Relaxed structures: Fm-3m Pt(110) on P4/mmm MnIr(110)

4 cells of Pt(110) on 3 of MnIr(110), with [001] along [1-10]; the film is strained by −2.0% and −3.0% in the plane and +4.6% along its normal. The learned potential PET-MAD placed the film on the substrate, for up to three pairs of terminations. DFT then relaxed up to 6 Å on each side of the interface, with the rest of the substrate held and the rest of the film rigid, and the same atoms of each slab alone.

The interface (Ir18Mn18Pt36), relaxed in r2SCAN+rVV10:
72
Lattice="0 3.8584 0 -10.7946 0 0 0 0 38.4" pbc="T T F"
Ir -8.995 0 7.57
Ir -5.397 0 7.57
Ir -1.799 0 7.57
Mn -7.196 1.929 7.57
Mn -3.598 1.929 7.57
Mn 0 1.929 7.57
Mn -7.196 0 9.499
Mn -3.598 0 9.499
Mn 0 0 9.499
Ir -8.995 1.929 9.499
Ir -5.397 1.929 9.499
Ir -1.799 1.929 9.499
Ir -8.995 0 11.429
Ir -5.397 0 11.429
Ir -1.799 0 11.429
Mn -7.196 1.929 11.429
Mn -3.598 1.929 11.429
Mn 0 1.929 11.429
Mn -3.61 0 13.343
Ir -1.799 1.929 13.349
Mn -10.782 3.858 13.345
Mn -7.197 0 13.369
Ir -8.993 1.929 13.375
Ir -5.4 1.929 13.373
Ir -1.799 3.858 15.227
Mn -10.787 1.929 15.314
Mn -7.196 1.929 15.348
Mn -3.606 1.929 15.31
Ir -9.003 3.858 15.312
Ir -5.39 3.858 15.305
Mn -7.192 0 17.079
Mn -3.541 3.858 17.09
Mn -0.061 3.858 17.092
Ir -1.802 1.927 17.196
Ir -5.35 1.928 17.348
Ir -9.038 1.929 17.358
Pt -1.813 3.852 19.101
Pt -9.852 3.848 19.28
Pt -4.575 3.848 19.27
Pt -7.216 3.842 19.418
Pt -3.153 1.919 20.589
Pt -0.48 1.919 20.593
Pt -8.572 1.915 20.727
Pt -5.853 1.915 20.721
Pt -9.928 3.845 22.131
Pt -4.498 3.845 22.125
Pt -1.816 3.847 22.058
Pt -7.212 3.843 22.208
Pt -8.575 1.915 23.602
Pt -5.849 1.915 23.6
Pt -3.153 1.916 23.555
Pt -0.479 1.916 23.557
Pt -9.912 3.844 25.033
Pt -7.213 3.844 25.033
Pt -4.514 3.844 25.033
Pt -1.815 3.844 25.033
Pt -8.561 1.916 26.472
Pt -5.862 1.916 26.472
Pt -3.164 1.916 26.472
Pt -0.465 1.916 26.472
Pt -9.909 3.846 27.936
Pt -7.21 3.846 27.936
Pt -4.512 3.846 27.936
Pt -1.813 3.846 27.936
Pt -8.557 1.917 29.448
Pt -5.859 1.917 29.448
Pt -3.16 1.917 29.448
Pt -0.461 1.917 29.448
Pt -9.902 3.845 30.736
Pt -7.204 3.845 30.736
Pt -4.505 3.845 30.736
Pt -1.806 3.845 30.736

The strained slab of Fm-3m Pt(110) alone (Pt36), relaxed in r2SCAN+rVV10:
36
Lattice="0 3.8584 0 -10.7946 0 0 0 0 25.6" pbc="T T F"
Pt -9.905 3.84 7.161
Pt -7.206 3.84 7.161
Pt -4.507 3.84 7.161
Pt -1.809 3.84 7.161
Pt -8.556 1.911 8.442
Pt -5.858 1.911 8.442
Pt -3.159 1.911 8.442
Pt -0.46 1.911 8.442
Pt -9.907 3.84 9.938
Pt -7.209 3.84 9.938
Pt -4.51 3.84 9.938
Pt -1.812 3.84 9.938
Pt -8.559 1.911 11.371
Pt -5.86 1.911 11.371
Pt -3.162 1.911 11.371
Pt -0.463 1.911 11.371
Pt -9.909 3.84 12.804
Pt -7.21 3.84 12.804
Pt -4.511 3.84 12.804
Pt -1.813 3.84 12.804
Pt -8.558 1.912 14.243
Pt -5.86 1.912 14.243
Pt -3.161 1.912 14.243
Pt -0.462 1.912 14.243
Pt -9.906 3.842 15.707
Pt -7.207 3.842 15.707
Pt -4.509 3.842 15.707
Pt -1.81 3.842 15.707
Pt -8.554 1.912 17.219
Pt -5.856 1.912 17.219
Pt -3.157 1.912 17.219
Pt -0.458 1.912 17.219
Pt -9.899 3.841 18.507
Pt -7.201 3.841 18.507
Pt -4.502 3.841 18.507
Pt -1.804 3.841 18.507
